Relaxed structures from a DFT study of randomly placed interstitial O atoms in Al3Sc (Pm-3m); 12.0 per 100 lattice sites

They can include metastable forms, forms that only their symmetry keeps from distorting, and reference structures, such as a clean host or a free molecule. Many lattices were held, and may come from another functional. Learned potentials proposed many of the starting structures, and made any amorphous part.

A periodic cell (156 Al, 25 O and 52 Sc atoms), relaxed in PBEsol with the lattice free:
233
Lattice="-0.0031 8.3327 -12.5055 0.0005 12.5031 8.3397 16.7187 -0.0014 0.0032" pbc="T T T"
Sc 4.223 8.325 -12.444
Al 6.22 8.479 -10.501
Al 8.292 10.423 -10.487
Al 2.039 8.314 -10.392
Al 14.618 8.322 -10.401
Al 4.145 10.387 -10.438
Al 12.566 10.4 -10.425
Al 16.683 10.368 -10.405
Al 10.415 8.401 -10.343
O 7.093 7.212 -9.496
O 9.641 11.336 -9.473
Al 10.477 6.208 -8.392
Sc 4.067 8.345 -8.39
Al 6.265 10.397 -8.353
Sc 4.225 12.424 -8.377
Sc 16.625 12.455 -8.43
Al 2.048 6.249 -8.343
Al 14.654 6.261 -8.31
Sc 16.71 8.341 -8.325
Sc 8.346 8.356 -8.281
Sc 12.651 8.391 -8.279
Al 2.05 10.438 -8.337
Al 14.675 10.368 -8.345
Sc 8.288 12.439 -8.27
Sc 12.697 12.395 -8.266
Al 10.182 14.578 -8.28
Al 14.622 14.581 -8.298
Al 6.293 6.123 -8.224
Al 10.563 10.376 -8.159
O 1.105 13.754 -7.229
O 11.421 15.374 -7.217
O 9.582 7.181 -7.059
O 5.419 13.702 -7.134
Al 14.639 4.189 -6.274
Al 16.714 6.245 -6.281
Al 4.192 6.291 -6.308
Al 6.312 8.205 -6.291
Al 2.09 8.367 -6.296
Al 0.013 10.451 -6.271
Al 4.066 10.471 -6.3
Al 4.045 14.626 -6.267
Al 1.998 16.614 -6.312
Al 10.469 16.701 -6.253
Al 10.511 4.204 -6.233
Al 8.278 6.147 -6.231
Al 12.609 6.269 -6.246
Al 14.658 8.332 -6.248
Al 8.451 10.372 -6.185
Al 12.623 10.393 -6.196
Al 6.28 12.37 -6.16
Al 10.465 12.419 -6.228
Al 14.685 12.448 -6.219
Al 2.056 12.486 -6.222
Al 12.708 14.536 -6.17
Al 8.296 14.571 -6.213
Al 16.506 14.568 -6.192
Al 6.161 16.628 -6.249
Al 14.584 16.685 -6.175
Al 10.575 8.435 -6.146
O 5.421 9.539 -5.369
O 7.23 17.837 -5.301
O 2.866 17.902 -5.324
Al 2.07 6.152 -4.424
Sc 16.7 4.074 -4.27
Sc 4.184 4.232 -4.266
Al 1.883 14.612 -4.282
Al 10.459 18.735 -4.281
Sc 8.405 4.222 -4.184
Sc 12.6 4.249 -4.164
Al 14.692 6.246 -4.173
Al 6.288 6.267 -4.195
Sc 4.143 8.339 -4.234
Sc 12.597 8.311 -4.161
Sc 16.687 8.399 -4.239
Al 2.082 10.449 -4.177
Al 10.495 10.413 -4.162
Sc 8.368 12.417 -4.166
Sc 12.582 12.489 -4.185
Al 10.496 14.526 -4.193
Al 6.201 14.595 -4.249
Sc 8.566 16.663 -4.152
Al 10.491 6.251 -4.132
Sc 8.437 8.308 -4.052
Al 14.615 10.413 -4.14
Sc 16.614 12.457 -4.105
Sc 4.115 12.559 -4.149
Al 14.609 14.57 -4.074
Sc 12.592 16.618 -4.101
Sc 16.616 16.639 -4.126
Sc 4.056 16.685 -4.126
Al 6.172 18.739 -4.057
Al 14.604 18.759 -4.111
Al 6.318 10.448 -4.005
Al 1.968 18.829 -3.999
O 1.352 7.236 -3.129
O 2.908 13.824 -2.981
O 7.227 15.504 -2.985
O 11.363 19.653 -2.977
Al 8.324 2.089 -2.168
Al 12.53 2.083 -2.155
Al 2.011 4.264 -2.227
Al 10.539 12.479 -2.164
Al 4.22 2.066 -2.146
Al 16.67 2.103 -2.079
Al 6.218 4.138 -2.144
Al 14.603 4.076 -2.122
Al 10.457 4.16 -2.137
Al 4.121 6.228 -2.116
Al 8.409 6.204 -2.093
Al 12.494 6.232 -2.129
Al 0.075 6.284 -2.139
Al 10.513 8.319 -2.135
Al 6.373 8.393 -2.134
Al 14.659 8.359 -2.087
Al 8.493 10.414 -2.073
Al 12.57 10.421 -2.101
Al 16.709 10.421 -2.102
Al 4.17 10.454 -2.1
Al 14.617 12.524 -2.086
Al 6.268 12.649 -2.096
Al 8.565 14.549 -2.105
Al 12.547 14.585 -2.084
Al 10.512 16.61 -2.056
Al 2.008 16.734 -2.058
Al 6.223 16.767 -2.054
Al 4.065 18.772 -2.066
Al 16.664 18.752 -2.051
Al 2.159 8.491 -2.047
Al 2.045 12.433 -2.033
Al 4.261 14.613 -1.97
Al 16.672 14.579 -2.047
Al 14.634 16.65 -2.045
Al 8.408 18.684 -2.045
Al 12.672 18.74 -2.024
O 2.905 3.007 -1.21
O 15.537 5.367 -1.131
O 5.423 7.187 -1.112
O 5.46 11.367 -1.017
Sc 8.327 0.139 -0.079
Al 6.222 2.091 -0.094
Al 10.444 2.052 -0.056
Sc 8.351 4.068 -0.143
Sc 12.469 4.072 -0.077
Al 2.026 6.222 -0.058
Al 10.436 6.173 -0.056
Al 14.354 6.21 -0.061
Sc 8.558 8.328 -0.07
Sc 12.4 8.286 -0.063
Al 14.613 10.464 -0.138
Sc 12.562 12.547 -0.106
Sc 8.553 12.582 -0.111
Sc 16.702 0.032 0.018
Sc 12.585 0.067 -0.048
Al 14.62 2.093 -0.024
Al 6.262 5.994 -0.023
Sc 0.063 8.426 -0.045
Al 6.392 10.246 0.046
Al 2.09 10.444 0.038
Al 10.525 10.439 -0.01
Sc -0.002 12.482 0.015
Al 2.046 14.602 0.014
Al 6.251 14.581 0.036
Al 10.568 14.6 -0.013
Al 14.643 14.594 -0.009
Sc 4.155 16.683 -0.008
Sc 12.547 16.707 0.013
Sc 16.701 16.664 0.005
Al 2.069 2.004 0.127
Sc 4.156 4.111 0.087
Sc 16.7 4.073 0.073
Sc 4.025 8.323 0.062
Sc 4.066 12.549 0.099
Sc 8.416 16.513 0.094
O 15.462 7.141 1.041
O 7.144 7.161 1.058
O 7.201 11.514 1.135
O 13.762 9.413 1.166
Al 10.51 4.152 1.896
Al 14.565 4.121 2.03
Al 8.404 6.184 2.038
Al 10.438 12.417 2.022
Al 12.656 14.641 2.046
Al 2.06 16.61 2.026
Al 2.075 4.132 2.101
Al 6.31 4.084 2.083
Al 4.209 6.218 2.075
Al 12.555 6.212 2.073
Al 0.066 6.257 2.097
Al 2.043 8.214 2.061
Al 6.251 8.45 2.074
Al 10.449 8.359 2.135
Al 4.096 10.434 2.101
Al 8.44 10.395 2.07
Al 12.491 10.478 2.069
Al 16.661 10.466 2.11
Al 6.007 12.486 2.123
Al 14.601 12.551 2.052
Al 4.101 14.615 2.113
Al 8.496 14.577 2.107
Al 16.697 14.577 2.061
Al 6.266 16.617 2.108
Al 2.024 12.567 2.155
Al 14.767 8.354 2.257
O 7.173 13.591 2.959
O 11.394 13.666 2.99
O 11.315 5.295 3.142
O 1.255 9.553 3.057
Al 2.2 6.264 4.049
Al 6.303 6.324 4.049
Sc 4.23 8.356 4.08
Sc 8.302 8.391 4.132
Al 14.607 14.597 4.117
Sc 12.629 8.415 4.235
Al 6.233 10.445 4.181
Al 10.484 10.397 4.184
Sc 12.617 12.423 4.226
Sc 4.05 12.473 4.248
Sc 16.675 12.596 4.221
Al 2.08 14.609 4.165
Al 6.213 14.606 4.221
Al 10.425 14.634 4.244
Sc 16.652 8.435 4.299
Al 14.686 10.488 4.257
Sc 8.351 12.42 4.288
Al 2.104 10.5 4.357
Al 8.492 10.451 6.243
Al 6.234 12.549 6.248
Al 12.54 10.385 6.33
Al 4.263 10.452 6.272
Al 16.693 10.483 6.314
Al 2.061 12.541 6.317
Al 10.476 12.532 6.257
Al 14.653 12.528 6.285

A periodic cell (156 Al, 25 O and 52 Sc atoms), relaxed in PBEsol with the lattice free:
233
Lattice="-12.5329 -8.3159 -4.1498 -8.3969 4.1935 12.5028 -4.1926 12.4987 -8.3041" pbc="T T T"
Al -14.677 4.085 -10.443
Al -12.435 6.278 -10.407
O -13.769 5.367 -9.48
Sc -8.305 8.389 -8.391
Al -14.685 2.087 -8.333
Sc -16.836 4.179 -8.263
Sc -12.458 8.373 -8.306
Al -6.255 10.39 -8.327
Sc -4.223 12.424 -8.289
Sc -12.603 4.089 -8.231
Al -14.687 6.251 -8.163
Al -10.559 6.267 -8.214
Al -14.658 -0.01 -6.257
Al -14.693 4.119 -6.279
Al -8.374 6.285 -6.279
Al -10.534 8.215 -6.251
Al -8.151 10.425 -6.265
Al -12.54 -2.07 -6.241
Al -10.5 -0.001 -6.202
Al -12.595 2.043 -6.235
Al -16.755 2.065 -6.221
Al -18.858 4.167 -6.177
Al -10.505 4.192 -6.228
Al -12.613 6.24 -6.211
Al -16.755 6.271 -6.206
Al -14.687 8.307 -6.221
Al -6.287 8.299 -6.237
Al -4.233 10.382 -6.189
Al -6.232 12.514 -6.238
Al -8.591 2.094 -6.137
O -9.467 9.447 -5.408
Sc -16.678 4.202 -4.255
Al -6.124 6.216 -4.336
Sc -12.518 -4.113 -4.195
Al -14.65 -2.102 -4.211
Al -10.478 -2.08 -4.19
Sc -16.754 -0.087 -4.231
Sc -12.611 0.04 -4.217
Al -14.739 2.025 -4.175
Al -18.835 2.059 -4.232
Sc -12.661 4.087 -4.192
Sc -8.415 4.172 -4.198
Sc -4.028 4.198 -4.16
Al -18.857 6.271 -4.185
Al -10.463 6.267 -4.235
Sc -12.713 8.346 -4.195
Sc -4.193 8.302 -4.155
Al -14.734 10.367 -4.17
Al -10.452 10.452 -4.156
Sc -8.192 12.519 -4.18
Sc -8.518 -0.05 -4.076
Al -10.541 2.091 -4.109
Al -6.537 2.111 -4.118
Al -14.649 6.233 -4.143
Sc -16.782 8.304 -4.062
Sc -8.332 8.266 -4.122
Al -6.263 10.379 -4.123
O -5.358 1.268 -3.002
O -7.224 5.538 -3.032
O -18.001 3.158 -2.949
O -11.469 5.355 -2.944
O -11.469 11.517 -2.883
Al -12.556 -2.063 -2.278
Al -14.639 -0.061 -2.165
Al -12.537 -6.258 -2.147
Al -14.624 -4.18 -2.109
Al -10.42 -4.17 -2.101
Al -6.273 -4.093 -2.084
Al -8.344 -2.088 -2.074
Al -16.714 -2.047 -2.069
Al -6.293 -0.068 -2.051
Al -18.784 0.052 -2.077
Al -16.751 2.085 -2.087
Al -12.534 2.075 -2.078
Al -10.419 4.076 -2.069
Al -6.288 4.165 -2.093
Al -2.072 4.231 -2.071
Al -4.164 6.232 -2.107
Al -20.805 6.319 -2.064
Al -16.58 6.307 -2.098
Al -10.479 8.334 -2.126
Al -6.254 8.338 -2.074
Al -14.671 8.38 -2.055
Al -12.522 10.211 -2.098
Al -8.372 10.43 -2.105
Al -16.764 10.452 -2.055
Al -10.495 0.063 -2.042
Al -8.388 2.102 -2.049
Al -4.02 2.11 -2.018
Al -14.7 4.189 -2.028
Al -8.546 6.235 -1.962
Al -12.739 6.318 -2.02
Al -18.797 8.39 -2.043
Al -19.077 4.182 -1.924
Al -10.312 12.494 -1.888
O -17.865 5.344 -1.222
O -13.611 11.411 -1.237
O -13.635 -2.897 -1.064
O -11.484 -1.233 -1.058
O -15.473 1.191 -1.09
O -22.087 5.358 -1.135
Al -14.672 -6.195 0.024
Sc -12.537 -4.36 -0.036
Al -10.25 -2.059 0.009
Al -6.24 -2.089 -0.021
Sc -8.267 0.021 -0.025
Al -10.412 2.056 -0.027
Al -6.245 2.077 0.015
Al -2.057 2.093 -0.006
Sc -12.513 4.086 -0.002
Sc -8.421 4.113 0.008
Sc -4.207 4.189 -0.031
Al -6.319 6.228 -0.007
Al -14.687 6.3 -0.011
Sc -12.506 8.33 0.024
Sc -8.355 8.336 0
Sc -20.766 8.383 0.029
Sc -16.686 8.413 -0.01
Al -18.831 10.455 -0.016
Sc -8.411 12.458 0.018
Al -10.43 14.606 0.044
Sc -16.669 -4.071 0.051
Sc -16.79 -0.012 0.089
Sc -4.151 -0.021 0.104
Sc -12.55 0.189 0.134
Al -18.814 2.113 0.067
Al -18.886 6.277 0.108
Al -10.496 6.251 0.062
Al -10.439 10.334 0.058
Al -14.666 10.48 0.055
Sc -12.386 12.48 0.126
Al -14.692 -1.966 0.153
Al -14.661 2.181 0.223
Sc -20.966 4.106 0.168
Sc -16.827 4.191 0.187
Al -23.024 6.311 0.154
O -11.474 -2.901 1.067
O -13.687 13.779 1.129
O -13.708 5.298 1.253
Al -10.416 0.042 2.037
Al -6.228 4.153 2.022
Al -8.505 6.353 2.022
Al -16.624 10.505 2.026
Al -16.68 -6.198 2.082
Al -14.625 -4.104 2.12
Al -8.301 -2.088 2.095
Al -6.176 -0.136 2.107
Al -4.13 2.14 2.084
Al -8.421 2.157 2.091
Al -10.445 4.232 2.097
Al -21.011 6.292 2.129
Al -16.829 6.338 2.125
Al -12.389 6.29 2.135
Al -18.884 8.308 2.12
Al -14.664 8.381 2.085
Al -10.448 8.396 2.11
Al -12.641 10.422 2.113
Al -8.44 10.395 2.114
Al -14.684 12.47 2.088
Al -12.696 -2.058 2.193
Al -16.705 -2.042 2.174
Al -18.836 0.061 2.175
Al -14.644 0.056 2.159
Al -20.929 2.093 2.182
Al -16.804 2.108 2.177
Al -12.349 2.09 2.155
Al -23.048 4.219 2.15
Al -18.891 4.206 2.16
Al -14.858 4.264 2.25
Al -10.532 12.366 2.175
Al -12.421 14.607 2.209
O -13.664 3.087 2.971
O -7.192 5.451 2.954
O -17.892 9.622 3.032
O -7.151 1.12 3.079
Sc -8.57 0.012 4.129
Al -6.285 2.368 4.1
Al -14.549 6.276 4.146
Sc -12.561 8.379 4.115
Sc -16.731 -4.128 4.197
Al -14.656 -2.059 4.247
Al -18.762 -2.006 4.155
Sc -20.906 0.014 4.224
Sc -16.746 0.046 4.222
Sc -12.505 -0.028 4.184
Al -22.985 2.134 4.196
Al -10.462 2.12 4.183
Sc -20.946 4.202 4.194
Sc -16.892 4.218 4.222
Sc -8.421 4.28 4.193
Al -18.878 6.302 4.212
Al -10.395 6.357 4.156
Sc -16.729 8.349 4.233
Sc -8.373 8.44 4.23
Al -14.674 10.444 4.172
Al -10.49 10.426 4.217
Al -18.872 2.095 4.251
Al -14.706 2.136 4.254
Sc -12.391 4.194 4.312
Al -6.261 6.321 4.308
Sc -12.615 12.459 4.29
O -5.481 1.151 5.183
O -15.615 5.477 5.44
Al -12.695 2.081 6.236
Al -8.231 2.111 6.249
Al -6.252 4.236 6.244
Al -12.373 6.311 6.181
Al -18.663 -4.219 6.283
Al -16.701 -2.048 6.274
Al -21.072 -1.936 6.276
Al -18.837 0.044 6.286
Al -14.692 0.011 6.251
Al -10.657 0.072 6.294
Al -16.8 2.125 6.298
Al -14.74 4.072 6.301
Al -10.435 4.289 6.324
Al -8.357 6.306 6.262
Al -14.615 8.383 6.311
Al -10.452 8.366 6.265
Al -12.52 10.384 6.259
O -19.766 -2.969 7.065
O -9.511 2.954 7.28
O -13.677 7.001 7.265
Sc -12.728 0.039 8.329
Al -10.727 2.051 8.327
Sc -12.628 4.162 8.307
Sc -8.272 4.289 8.344
Al -18.791 -2.063 8.394
Sc -16.763 0.014 8.352
Al -14.739 2.134 8.391
Al -10.457 6.252 8.363
Al -12.622 2.163 10.421
Al -10.518 4.229 10.419

A periodic cell (156 Al, 25 O and 52 Sc atoms), relaxed in PBEsol with the lattice free:
233
Lattice="-4.1732 12.5342 -0.0158 -0.01 0.0178 -16.6722 -16.6631 -4.1681 -0.0054" pbc="T T T"
Al -2.103 2.053 -16.667
Al -18.799 6.249 -16.669
Al -10.531 -2.35 -16.609
Sc -4.251 -0.059 -16.64
Al -6.228 2.132 -16.643
Sc -4.274 4.365 -16.592
Sc -12.456 8.238 -16.571
Sc -16.83 8.323 -16.623
Al -10.492 10.427 -16.628
Al -14.773 6.237 -16.542
O -9.557 -1.164 -15.628
O -11.433 3.076 -15.452
O -5.388 11.344 -15.546
O -1.131 3.137 -15.423
Al -16.574 2.157 -14.692
Al -18.772 4.19 -14.653
Al -10.168 4.182 -14.691
Al -6.315 8.51 -14.655
Al -16.571 -2.128 -14.573
Al -12.575 -2.11 -14.596
Al -14.627 -0.025 -14.596
Al -6.322 -0.031 -14.573
Al -10.455 0.093 -14.583
Al -2.081 0.148 -14.563
Al -12.701 2.048 -14.568
Al -8.445 2.05 -14.644
Al -4.243 2.108 -14.616
Al -14.633 4.198 -14.581
Al -2.317 4.214 -14.575
Al -6.25 4.291 -14.621
Al -16.758 6.293 -14.587
Al -12.684 6.302 -14.598
Al -8.303 6.289 -14.614
Al -4.142 6.329 -14.585
Al -14.662 8.295 -14.575
Al -10.457 8.344 -14.577
Al -18.795 8.363 -14.572
Al -12.473 10.441 -14.578
Al -8.443 10.446 -14.607
Al -4.131 10.423 -14.539
O -11.353 5.26 -13.815
O -17.78 1.136 -13.747
O -7.168 2.961 -13.7
O -5.428 7.277 -13.588
Al -6.313 10.534 -12.653
Sc -12.455 -0.042 -12.587
Sc -4.215 0.039 -12.599
Al -14.686 2.053 -12.642
Sc -16.797 4.263 -12.581
Sc -8.477 8.369 -12.583
Al -14.548 -2.056 -12.482
Al -10.436 -2.074 -12.512
Al -2.112 2.135 -12.464
Al -14.652 6.258 -12.512
Al -10.424 6.28 -12.47
Al -18.788 6.359 -12.511
Sc -16.674 8.375 -12.515
Sc -12.578 8.403 -12.507
Sc -3.991 8.361 -12.495
Al -10.462 10.459 -12.536
Sc -16.645 -4.027 -12.429
Sc -8.35 -0.071 -12.405
Sc -16.604 -0.011 -12.392
Al -6.233 2.027 -12.39
Al -10.379 2.083 -12.449
Sc -4.167 4.116 -12.41
Sc -8.303 4.2 -12.395
Sc -12.548 4.267 -12.42
Al -6.277 6.174 -12.382
Al -2.112 6.237 -12.431
O -13.67 2.869 -11.356
O -5.435 9.468 -11.401
Al -2.084 0.159 -10.499
Al -16.685 2.167 -10.472
Al -16.817 6.342 -10.486
Al -18.698 8.439 -10.455
Al -10.568 8.506 -10.46
Al -8.438 10.429 -10.5
Al -8.423 -2.086 -10.383
Al -16.599 -2.009 -10.385
Al -12.449 -2.033 -10.448
Al -6.262 -0.061 -10.431
Al -14.52 0.044 -10.44
Al -10.414 -0.002 -10.408
Al -12.34 2.049 -10.351
Al -8.319 2.043 -10.43
Al -4.125 2.08 -10.374
Al -6.21 4.082 -10.405
Al -18.726 4.22 -10.4
Al -14.625 4.191 -10.422
Al -10.411 4.163 -10.427
Al -2.089 4.232 -10.409
Al -8.208 6.209 -10.432
Al -12.541 6.285 -10.409
Al -4.2 6.271 -10.406
Al -14.608 8.397 -10.437
Al -4.108 10.431 -10.428
Al -6.285 8.202 -10.35
O -9.534 7.22 -9.637
O -15.55 5.469 -9.477
O -7.117 11.372 -9.485
Sc -16.599 -4.131 -8.471
Al -14.516 -1.935 -8.489
Sc -16.658 0.112 -8.375
Al -18.741 2.094 -8.353
Al -14.525 2.143 -8.374
Al -2.029 2.167 -8.407
Sc -8.276 4.092 -8.404
Sc -4.168 4.27 -8.352
Al -18.782 6.232 -8.425
Sc -16.605 8.517 -8.365
Al -6.228 10.197 -8.357
Al -10.512 10.356 -8.431
Al -10.391 -2.016 -8.308
Sc -12.48 0.03 -8.33
Sc -8.31 0.024 -8.331
Sc -4.313 -0.049 -8.314
Al -10.375 2.076 -8.322
Al -6.216 2.104 -8.303
Sc -16.691 4.091 -8.31
Sc -12.373 4.186 -8.339
Al -10.424 6.237 -8.304
Al -6.236 6.253 -8.341
Sc -8.33 8.294 -8.27
Sc -4.089 8.293 -8.283
Sc -12.631 8.366 -8.298
Al -14.582 6.324 -8.178
O -5.513 11.503 -7.297
O -15.302 -3.045 -7.232
O -2.964 1.104 -7.152
O -17.888 7.304 -7.189
O -4.631 -0.55 -6.263
Al -10.392 0.029 -6.257
Al -14.566 0.067 -6.291
Al -12.521 2.117 -6.269
Al -8.361 2.144 -6.27
Al -4.179 2.239 -6.262
Al -14.617 4.074 -6.307
Al -10.459 4.083 -6.279
Al -6.263 4.227 -6.303
Al -12.417 6.273 -6.296
Al -8.224 6.296 -6.309
Al -4.123 6.301 -6.269
Al -10.444 8.404 -6.267
Al -8.337 10.212 -6.272
Al -16.594 -2.045 -6.222
Al -12.448 -2.035 -6.208
Al -8.293 -2.022 -6.236
Al -6.368 0.144 -6.237
Al -16.675 2.091 -6.248
Al -18.74 4.17 -6.246
Al -2.054 4.208 -6.248
Al -16.627 6.294 -6.222
Al -6.178 8.327 -6.247
Al -14.655 8.46 -6.232
Al -4.181 10.476 -6.231
Al -1.867 0.159 -6.014
Al -18.789 8.346 -5.981
O -13.741 5.388 -5.331
O -9.498 5.376 -5.344
Sc -4.189 4.295 -4.285
Sc -12.546 8.414 -4.261
Al -14.548 -2.052 -4.15
Al -10.405 -1.998 -4.174
Sc -4.196 -0.14 -4.157
Sc -16.579 0.034 -4.205
Sc -12.512 0.068 -4.24
Sc -8.343 0.092 -4.161
Al -18.734 2.095 -4.173
Al -14.618 2.111 -4.212
Al -10.413 2.149 -4.216
Al -6.183 2.06 -4.239
Sc -16.747 4.17 -4.165
Al -6.251 6.326 -4.24
Sc -8.235 8.42 -4.173
Sc -4.155 8.363 -4.195
Al -10.431 10.468 -4.249
Al -6.209 10.453 -4.151
Al -2.049 2.136 -4.145
Sc -12.558 4.111 -4.086
Sc -8.223 4.135 -4.145
Al -18.739 6.273 -4.089
Al -10.471 6.359 -4.127
Sc -16.607 8.407 -4.062
Sc -16.66 -4.146 -3.993
Al -14.667 6.3 -4.022
O -11.321 9.533 -2.956
O -3.11 3.057 -2.926
Al -10.417 0.168 -2.169
Al -6.232 4.367 -2.152
Al -12.39 6.264 -2.209
Al -12.544 -2.072 -2.083
Al -16.662 -2.032 -2.081
Al -14.546 -0.009 -2.142
Al -6.237 -0.011 -2.104
Al -4.172 1.834 -2.082
Al -12.506 2.047 -2.09
Al -16.67 2.12 -2.148
Al -8.269 2.141 -2.11
Al -14.691 4.148 -2.133
Al -18.753 4.171 -2.12
Al -10.403 4.175 -2.12
Al -2.042 4.303 -2.073
Al -16.752 6.256 -2.063
Al -8.339 6.32 -2.146
Al -4.151 6.294 -2.128
Al -6.22 8.342 -2.119
Al -18.732 8.365 -2.089
Al -14.61 8.406 -2.053
Al -8.334 10.42 -2.088
Al -4.172 10.403 -2.087
Al -8.435 -2.053 -2.021
Al -2.112 -0.079 -2.037
Al -10.373 8.229 -2.037
O -5.236 3.072 -1.281
O -11.204 -1.133 -1.104
O -13.696 7.036 -1.124
Al -6.29 10.376 -0.168
Sc -16.602 0.038 -0.142
Sc -8.233 0.12 -0.058
Al -14.597 2.096 -0.051
Al -10.385 2.115 -0.082
Sc -12.584 4.158 -0.122
Sc -8.294 4.275 -0.13
Al -6.271 6.34 -0.059
Al -2.101 6.268 -0.063
Sc -20.777 8.338 -0.093
Sc -4.124 8.313 -0.101
Al -14.598 -2.096 -0.023
Sc -12.633 -0.003 -0.009
Sc -16.705 4.166 -0.025
Al -10.391 6.222 -0.048
Sc -8.358 8.363 -0.015
